Relaxed structures: F-43m BeSe(110) on Amm2 BaTiO3(100)

5 cells of BeSe(110) on 6 of BaTiO3(100), with [1-1-1] along [03-1]; the film is strained by +4.5% and −1.6% in the plane and −1.0% along its normal. The learned potential PET-MAD placed the film on the substrate, for up to three pairs of terminations. DFT then relaxed up to 6 Å on each side of the interface, with the rest of the substrate held and the rest of the film rigid, and the same atoms of each slab alone.

The interface (30 Ba, 50 Be, 90 O, 50 Se and 30 Ti atoms), relaxed in r2SCAN+rVV10:
250
Lattice="-3.9923 8.0268 0 -8.0479 -8.0268 0 0 0 50.4" pbc="T T F"
O -5.98 -5.962 6.827
O -9.983 -1.949 6.827
O -5.97 -1.949 6.827
O -1.956 -1.949 6.827
O -5.959 2.065 6.827
O -1.946 2.065 6.827
Ba -8.033 -4.016 6.875
Ba -12.036 -0.002 6.875
Ba -8.022 -0.002 6.875
Ba -4.009 -0.003 6.875
Ba -8.012 4.011 6.875
Ba -3.998 4.011 6.875
O -7.977 -5.98 8.734
O -10.003 -3.945 8.734
O -5.99 -3.945 8.734
Ti -10.067 -2.04 8.719
O -7.966 -1.967 8.734
Ti -6.053 -2.04 8.719
O -3.953 -1.967 8.734
O -9.992 0.068 8.734
O -5.979 0.068 8.734
O -1.966 0.068 8.734
Ti -10.056 1.973 8.719
O -7.956 2.046 8.734
Ti -6.043 1.973 8.719
O -3.942 2.046 8.734
Ti -2.029 1.973 8.719
O -5.969 4.082 8.734
Ti -6.032 5.986 8.719
O -3.932 6.06 8.734
O -5.981 -5.965 10.762
Ba -8.031 -4.01 10.771
O -9.984 -1.951 10.762
O -5.971 -1.951 10.762
O -1.958 -1.951 10.762
Ba -12.034 0.003 10.771
Ba -8.021 0.003 10.771
Ba -4.007 0.003 10.771
O -5.96 2.062 10.762
O -1.947 2.062 10.762
Ba -8.01 4.017 10.771
Ba -3.997 4.017 10.771
Ti -6.077 -6.061 12.732
O -7.961 -5.971 12.732
O -9.995 -3.932 12.732
O -5.982 -3.932 12.732
Ti -10.08 -2.048 12.732
O -7.95 -1.958 12.732
Ti -6.067 -2.048 12.732
O -3.937 -1.958 12.732
Ti -2.053 -2.048 12.732
O -9.985 0.081 12.732
O -5.971 0.081 12.732
O -1.958 0.081 12.732
Ti -6.056 1.965 12.732
Ti -2.043 1.965 12.732
O -7.94 2.055 12.732
O -3.927 2.055 12.732
O -5.961 4.095 12.732
O -3.916 6.069 12.732
Ba -8.043 -8.021 14.718
O -5.981 -5.965 14.718
Ba -8.032 -4.008 14.718
Ba -4.019 -4.008 14.718
O -9.984 -1.952 14.718
O -5.97 -1.952 14.718
O -1.957 -1.952 14.718
Ba -8.021 0.005 14.718
Ba -4.008 0.005 14.718
O -5.96 2.062 14.718
O -1.946 2.062 14.718
Ba -3.998 4.019 14.718
Ti -6.077 -6.061 16.704
O -7.961 -5.971 16.704
O -9.995 -3.932 16.704
O -5.982 -3.932 16.704
Ti -10.08 -2.048 16.704
O -7.95 -1.958 16.704
Ti -6.067 -2.048 16.704
O -3.937 -1.958 16.704
Ti -2.053 -2.048 16.704
O -9.985 0.081 16.704
O -5.971 0.081 16.704
O -1.958 0.081 16.704
Ti -6.056 1.965 16.704
Ti -2.043 1.965 16.704
O -7.94 2.055 16.704
O -3.927 2.055 16.704
O -5.961 4.095 16.704
O -3.916 6.069 16.704
Ba -8.043 -8.021 18.689
O -5.981 -5.965 18.689
Ba -8.032 -4.008 18.689
Ba -4.019 -4.008 18.689
O -9.984 -1.952 18.689
O -5.97 -1.952 18.689
O -1.957 -1.952 18.689
Ba -8.021 0.005 18.689
Ba -4.008 0.005 18.689
O -5.96 2.062 18.689
O -1.946 2.062 18.689
Ba -3.998 4.019 18.689
Ti -10.082 -2.019 20.648
Ti -2.058 1.929 20.642
O -3.905 2.04 20.641
O -7.936 -5.979 20.657
O -9.989 -3.885 20.665
O -5.987 -3.937 20.694
Ti -6.091 -2.039 20.702
Ti -2.078 -2.044 20.658
O -7.954 -1.943 20.696
O -3.925 -1.945 20.674
O -9.962 0.075 20.67
O -5.989 0.065 20.668
O -1.941 0.078 20.68
Ti -6.067 1.939 20.711
Ti -10.054 1.962 20.66
O -7.958 2.071 20.691
O -5.951 4.132 20.671
O -3.899 6.1 20.688
Ba -8.062 -3.983 22.601
O -5.902 2.03 22.575
O -1.929 2.087 22.598
Ba -3.975 4.018 22.597
Ba -3.988 -3.969 22.696
O -5.967 -1.962 22.668
O -2.007 -1.94 22.727
Ba -11.99 0.034 22.662
Ba -4.091 -0.023 22.746
O -10.004 1.937 22.7
O -10.023 -1.925 22.78
Ba -8.001 0.098 22.788
O -1.935 0.074 24.448
O -3.912 2.02 24.406
O -5.919 -3.914 24.473
O -8.09 -1.964 24.546
Ti -2.101 1.901 24.474
O -7.707 2.125 24.45
O -5.794 4.089 24.463
O -8.073 -5.865 24.557
Ti -6.26 -5.723 24.577
Ti -5.743 6.143 24.628
Ti -10.051 -2.3 24.685
Ti -6.316 -1.984 24.67
Ti -5.999 2.314 24.689
O -2.018 4 24.681
O -5.908 -0.253 24.78
O -3.839 6.132 24.771
O -3.186 -2.025 25.688
O -9.823 1.031 25.743
Be -3.592 -2.588 27.05
Be -10.19 0.526 27.131
Se -5.877 -2.877 27.244
Se -9.225 -1.513 27.282
Se -0.336 0.117 27.296
Se -3.408 1.769 27.324
Se -6.612 3.298 27.252
Be -7.111 -1.221 27.723
Be -4.563 3.5 27.808
Be -1.35 1.861 27.863
Be -6.465 -4.233 29.041
Se -3.069 -1.46 29.032
Se -9.502 1.798 28.99
Se -8.668 -4.591 29.12
Be -9.744 -2.635 29.104
Se -6.296 0.221 29.1
Be -4.045 0.516 29.079
Be -7.32 2.2 29.058
Se -3.873 5.028 29.14
Be -4.89 7.047 29.09
Be -10.097 0.629 30.841
Se -5.891 -3.024 30.867
Be -3.681 -2.613 30.856
Se -9.109 -1.403 30.881
Be -6.897 -1.021 30.902
Se -0.262 0.191 30.908
Se -3.479 1.775 30.892
Be -1.261 2.185 30.922
Se -6.696 3.394 30.881
Be -4.492 3.782 30.922
Se -8.715 -4.626 32.685
Be -6.504 -4.218 32.685
Be -9.711 -2.612 32.685
Se -3.088 -1.415 32.685
Se -6.294 0.19 32.685
Be -4.083 0.599 32.685
Se -9.501 1.796 32.685
Be -7.29 2.204 32.685
Se -3.874 5.006 32.685
Be -4.869 7.02 32.685
Se -5.901 -3.02 34.49
Be -3.691 -2.612 34.49
Se -9.108 -1.415 34.49
Be -6.897 -1.007 34.49
Se -0.274 0.19 34.49
Be -10.104 0.599 34.49
Se -3.481 1.796 34.49
Be -1.27 2.204 34.49
Se -6.687 3.401 34.49
Be -4.476 3.809 34.49
Se -8.715 -4.626 36.294
Be -6.504 -4.218 36.295
Be -9.711 -2.612 36.295
Se -3.088 -1.415 36.294
Se -6.294 0.19 36.294
Be -4.083 0.599 36.295
Se -9.501 1.796 36.294
Be -7.29 2.204 36.295
Se -3.874 5.006 36.294
Be -4.869 7.02 36.295
Se -5.901 -3.02 38.099
Be -3.691 -2.612 38.099
Se -9.108 -1.415 38.099
Be -6.897 -1.007 38.099
Se -0.274 0.19 38.099
Be -10.104 0.599 38.099
Se -3.481 1.796 38.099
Be -1.27 2.204 38.099
Se -6.687 3.401 38.099
Be -4.476 3.809 38.099
Se -8.719 -4.633 39.896
Be -6.508 -4.225 39.881
Be -9.714 -2.619 39.881
Se -3.092 -1.422 39.896
Se -6.298 0.184 39.896
Be -4.087 0.591 39.881
Se -9.505 1.789 39.896
Be -7.294 2.197 39.881
Se -3.878 5 39.896
Be -4.873 7.013 39.881
Se -5.897 -3.014 41.696
Be -3.688 -2.611 41.743
Se -9.103 -1.408 41.696
Be -6.895 -1.005 41.743
Se -0.27 0.197 41.696
Be -10.101 0.6 41.743
Se -3.476 1.803 41.696
Be -1.268 2.205 41.743
Se -6.683 3.408 41.696
Be -4.474 3.811 41.743
Be -6.672 -4.558 43.026
Be -9.879 -2.952 43.026
Be -4.252 0.258 43.026
Be -7.458 1.864 43.026
Be -5.037 6.68 43.026
Se -8.742 -4.683 43.572
Se -3.114 -1.472 43.572
Se -6.321 0.133 43.572
Se -9.527 1.738 43.572
Se -3.9 4.949 43.572

The strained slab of F-43m BeSe(110) alone (50 Be and 50 Se atoms), relaxed in r2SCAN+rVV10:
100
Lattice="-3.9923 8.0268 0 -8.0479 -8.0268 0 0 0 30.24" pbc="T T F"
Se -5.934 -3.053 6.939
Se -9.141 -1.448 6.939
Se -0.306 0.158 6.94
Se -3.513 1.765 6.941
Se -6.721 3.369 6.939
Be -3.865 -2.926 7.487
Be -7.072 -1.322 7.489
Be -10.277 0.284 7.488
Be -1.443 1.889 7.488
Be -4.651 3.495 7.488
Se -8.719 -4.594 8.818
Be -6.51 -4.194 8.768
Be -9.716 -2.587 8.769
Se -3.091 -1.385 8.818
Se -6.296 0.221 8.818
Be -4.088 0.623 8.769
Se -9.503 1.827 8.819
Be -7.295 2.228 8.768
Se -3.877 5.037 8.818
Be -4.875 7.044 8.769
Se -5.912 -3.005 10.615
Be -3.701 -2.597 10.633
Se -9.118 -1.399 10.615
Be -6.907 -0.992 10.632
Se -0.285 0.206 10.615
Be -10.114 0.613 10.632
Se -3.49 1.812 10.616
Be -1.28 2.219 10.631
Se -6.698 3.417 10.615
Be -4.487 3.824 10.632
Se -8.723 -4.603 12.413
Be -6.512 -4.195 12.414
Be -9.719 -2.59 12.414
Se -3.096 -1.393 12.413
Se -6.302 0.213 12.413
Be -4.091 0.621 12.414
Se -9.509 1.818 12.413
Be -7.298 2.226 12.414
Se -3.881 5.029 12.413
Be -4.877 7.042 12.414
Se -5.909 -2.998 14.218
Be -3.698 -2.59 14.218
Se -9.116 -1.393 14.218
Be -6.905 -0.984 14.218
Se -0.282 0.213 14.218
Be -10.111 0.621 14.218
Se -3.489 1.818 14.218
Be -1.278 2.226 14.218
Se -6.695 3.424 14.218
Be -4.484 3.832 14.218
Se -8.723 -4.603 16.023
Be -6.512 -4.195 16.023
Be -9.719 -2.59 16.023
Se -3.096 -1.393 16.023
Se -6.302 0.213 16.023
Be -4.091 0.621 16.023
Se -9.509 1.818 16.023
Be -7.298 2.226 16.023
Se -3.881 5.029 16.023
Be -4.877 7.042 16.023
Se -5.909 -2.998 17.827
Be -3.698 -2.59 17.828
Se -9.116 -1.393 17.827
Be -6.905 -0.984 17.828
Se -0.282 0.213 17.827
Be -10.111 0.621 17.828
Se -3.489 1.818 17.827
Be -1.278 2.226 17.828
Se -6.695 3.424 17.827
Be -4.484 3.832 17.828
Se -8.727 -4.61 19.625
Be -6.516 -4.202 19.609
Be -9.722 -2.597 19.609
Se -3.1 -1.399 19.625
Se -6.306 0.206 19.625
Be -4.095 0.614 19.609
Se -9.513 1.811 19.625
Be -7.301 2.219 19.609
Se -3.886 5.022 19.625
Be -4.881 7.035 19.609
Se -5.905 -2.991 21.424
Se -9.111 -1.386 21.424
Se -0.278 0.22 21.424
Se -3.484 1.825 21.424
Se -6.691 3.43 21.424
Be -3.696 -2.588 21.471
Be -6.903 -0.983 21.471
Be -10.109 0.622 21.471
Be -1.276 2.228 21.471
Be -4.482 3.833 21.471
Be -6.68 -4.535 22.754
Be -9.887 -2.93 22.754
Be -4.26 0.281 22.754
Be -7.466 1.886 22.754
Be -5.045 6.702 22.754
Se -8.749 -4.661 23.301
Se -3.122 -1.45 23.301
Se -6.329 0.156 23.301
Se -9.535 1.761 23.301
Se -3.908 4.971 23.301

The interface (30 Ba, 50 Be, 90 O, 50 Se and 30 Ti atoms), relaxed in r2SCAN+rVV10:
250
Lattice="-3.9923 8.0268 0 -8.0479 -8.0268 0 0 0 51.2" pbc="T T F"
O -7.891 -5.929 6.887
O -9.95 -3.867 6.889
O -5.936 -3.867 6.889
O -7.88 -1.916 6.887
O -3.867 -1.916 6.887
O -9.939 0.146 6.889
O -5.926 0.146 6.889
O -1.912 0.146 6.889
O -7.87 2.097 6.887
O -3.857 2.098 6.887
O -5.915 4.159 6.889
O -3.846 6.111 6.887
Ti -6.092 -6.077 7.008
Ti -10.095 -2.063 7.008
Ti -6.081 -2.063 7.008
Ti -2.068 -2.063 7.008
Ti -6.071 1.95 7.008
Ti -2.057 1.95 7.008
Ba -8.029 -4.007 8.805
Ba -12.032 0.006 8.805
Ba -8.019 0.006 8.805
Ba -4.005 0.006 8.805
Ba -8.008 4.019 8.805
Ba -3.994 4.019 8.805
O -9.976 -1.945 8.887
O -5.963 -1.945 8.887
O -9.966 2.068 8.887
O -5.952 2.068 8.887
O -1.939 2.068 8.887
O -5.942 6.081 8.887
Ti -6.097 -6.079 10.89
O -7.94 -5.962 10.874
O -9.984 -3.913 10.874
O -5.971 -3.913 10.874
Ti -10.099 -2.066 10.89
Ti -6.086 -2.066 10.89
Ti -2.073 -2.066 10.89
O -7.929 -1.949 10.874
O -3.916 -1.949 10.874
O -9.974 0.1 10.874
O -5.96 0.1 10.874
O -1.947 0.1 10.874
Ti -6.075 1.947 10.89
Ti -2.062 1.947 10.89
O -7.919 2.065 10.874
O -3.906 2.064 10.874
O -5.95 4.114 10.874
O -3.895 6.078 10.874
Ba -8.043 -8.021 12.855
O -5.981 -5.965 12.855
Ba -8.032 -4.008 12.855
Ba -4.019 -4.008 12.855
O -9.984 -1.952 12.855
O -5.97 -1.952 12.855
O -1.957 -1.952 12.855
Ba -8.021 0.005 12.855
Ba -4.008 0.005 12.855
O -5.96 2.062 12.855
O -1.946 2.062 12.855
Ba -3.998 4.019 12.855
Ti -6.077 -6.061 14.841
O -7.961 -5.971 14.841
O -9.995 -3.932 14.841
O -5.982 -3.932 14.841
Ti -10.08 -2.048 14.841
O -7.95 -1.958 14.841
Ti -6.067 -2.048 14.841
O -3.937 -1.958 14.841
Ti -2.053 -2.048 14.841
O -9.985 0.081 14.841
O -5.971 0.081 14.841
O -1.958 0.081 14.841
Ti -6.056 1.965 14.841
Ti -2.043 1.965 14.841
O -7.94 2.055 14.841
O -3.927 2.055 14.841
O -5.961 4.095 14.841
O -3.916 6.069 14.841
Ba -8.043 -8.021 16.826
O -5.981 -5.965 16.826
Ba -8.032 -4.008 16.826
Ba -4.019 -4.008 16.826
O -9.984 -1.952 16.826
O -5.97 -1.952 16.826
O -1.957 -1.952 16.826
Ba -8.021 0.005 16.826
Ba -4.008 0.005 16.826
O -5.96 2.062 16.826
O -1.946 2.062 16.826
Ba -3.998 4.019 16.826
Ti -6.077 -6.061 18.812
O -7.961 -5.971 18.812
O -9.995 -3.932 18.812
O -5.982 -3.932 18.812
Ti -10.08 -2.048 18.812
O -7.95 -1.958 18.812
Ti -6.067 -2.048 18.812
O -3.937 -1.958 18.812
Ti -2.053 -2.048 18.812
O -9.985 0.081 18.812
O -5.971 0.081 18.812
O -1.958 0.081 18.812
Ti -6.056 1.965 18.812
Ti -2.043 1.965 18.812
O -7.94 2.055 18.812
O -3.927 2.055 18.812
O -5.961 4.095 18.812
O -3.916 6.069 18.812
Ba -8.032 -4.008 20.772
O -9.986 -1.954 20.779
O -5.973 -1.949 20.773
Ba -12.031 0.007 20.773
Ba -8.021 0.007 20.775
Ba -4.006 0.008 20.773
O -9.972 2.058 20.78
O -5.962 2.062 20.785
O -1.95 2.062 20.776
Ba -8.006 4.022 20.773
Ba -3.996 4.021 20.776
O -5.95 6.071 20.778
O -7.973 -5.974 22.805
O -10.001 -3.951 22.805
O -5.993 -3.946 22.793
Ti -10.063 -2.043 22.832
O -7.974 -1.967 22.802
Ti -6.059 -2.036 22.821
O -3.95 -1.962 22.803
Ti -2.035 -2.028 22.829
O -9.987 0.07 22.813
O -5.976 0.071 22.802
O -1.968 0.068 22.794
Ti -10.048 1.984 22.826
Ti -6.038 1.977 22.832
Ti -2.034 1.98 22.829
O -7.952 2.053 22.806
O -3.949 2.05 22.812
O -5.967 4.08 22.82
O -3.929 6.061 22.799
Ba -8.035 -8.015 24.651
O -5.973 -5.943 24.716
Ba -8.032 -4.03 24.681
Ba -4.015 -3.998 24.662
O -9.991 -1.971 24.723
O -5.977 -1.951 24.692
O -1.952 -1.928 24.712
Ba -8.027 0.006 24.683
Ba -4.016 -0.004 24.68
O -5.962 2.044 24.741
O -1.945 2.054 24.706
Ba -4.006 4.018 24.696
Se -8.383 -7.149 28.017
Se -5.963 -2.339 27.969
Se -9.175 -0.736 28.007
Se -3.554 2.462 27.974
Se -6.759 4.076 28
Be -4.844 -4.078 28.541
Be -8.025 -2.461 28.546
Be -11.245 -0.873 28.534
Be -2.41 0.733 28.52
Be -5.641 2.306 28.457
Be -7.801 -5.999 29.835
Be -5.397 -1.205 29.81
Be -8.591 0.415 29.82
Be -2.976 3.615 29.807
Be -6.18 5.231 29.814
Se -8.813 -4.002 29.859
Se -3.186 -0.792 29.856
Se -6.388 0.809 29.851
Se -9.594 2.419 29.874
Se -3.971 5.623 29.859
Se -8.409 -7.195 31.668
Be -4.989 -4.389 31.685
Be -8.199 -2.785 31.682
Se -5.988 -2.377 31.667
Be -11.403 -1.182 31.681
Se -9.194 -0.772 31.667
Be -2.572 0.424 31.678
Be -5.777 2.028 31.672
Se -3.566 2.438 31.66
Se -6.771 4.045 31.663
Be -7.808 -6.001 33.468
Se -8.803 -3.988 33.468
Be -5.387 -1.185 33.468
Se -3.176 -0.777 33.468
Be -8.593 0.42 33.468
Se -6.383 0.828 33.468
Se -9.589 2.434 33.468
Be -2.966 3.631 33.468
Be -6.173 5.236 33.468
Se -3.962 5.644 33.468
Se -8.41 -7.198 35.273
Be -4.994 -4.396 35.273
Be -8.2 -2.791 35.273
Se -5.99 -2.382 35.273
Be -11.407 -1.185 35.273
Se -9.196 -0.777 35.273
Be -2.573 0.42 35.273
Be -5.78 2.025 35.273
Se -3.569 2.434 35.273
Se -6.776 4.039 35.273
Be -7.808 -6.001 37.078
Se -8.803 -3.988 37.077
Be -5.387 -1.185 37.078
Se -3.176 -0.777 37.077
Be -8.593 0.42 37.078
Se -6.383 0.828 37.077
Se -9.589 2.434 37.077
Be -2.966 3.631 37.078
Be -6.173 5.236 37.078
Se -3.962 5.644 37.077
Se -8.41 -7.198 38.882
Be -4.994 -4.396 38.882
Be -8.2 -2.791 38.882
Se -5.99 -2.382 38.882
Be -11.407 -1.185 38.882
Se -9.196 -0.777 38.882
Be -2.573 0.42 38.882
Be -5.78 2.025 38.882
Se -3.569 2.434 38.882
Se -6.776 4.039 38.882
Be -7.804 -5.994 40.664
Se -8.799 -3.981 40.679
Be -5.383 -1.178 40.664
Se -3.172 -0.77 40.679
Be -8.59 0.427 40.664
Se -6.378 0.835 40.679
Se -9.585 2.441 40.679
Be -2.962 3.638 40.664
Be -6.169 5.243 40.664
Se -3.958 5.651 40.679
Se -8.415 -7.205 42.479
Be -4.996 -4.397 42.526
Be -8.203 -2.792 42.526
Se -5.994 -2.389 42.479
Be -11.409 -1.187 42.526
Se -9.201 -0.784 42.479
Be -2.575 0.419 42.526
Be -5.782 2.024 42.526
Se -3.573 2.427 42.479
Se -6.78 4.032 42.479
Be -7.639 -5.661 43.809
Be -5.219 -0.845 43.809
Be -8.425 0.76 43.809
Be -2.798 3.971 43.809
Be -6.005 5.576 43.809
Se -5.57 -5.536 44.355
Se -8.777 -3.93 44.355
Se -3.15 -0.72 44.355
Se -6.356 0.886 44.355
Se -3.935 5.702 44.355
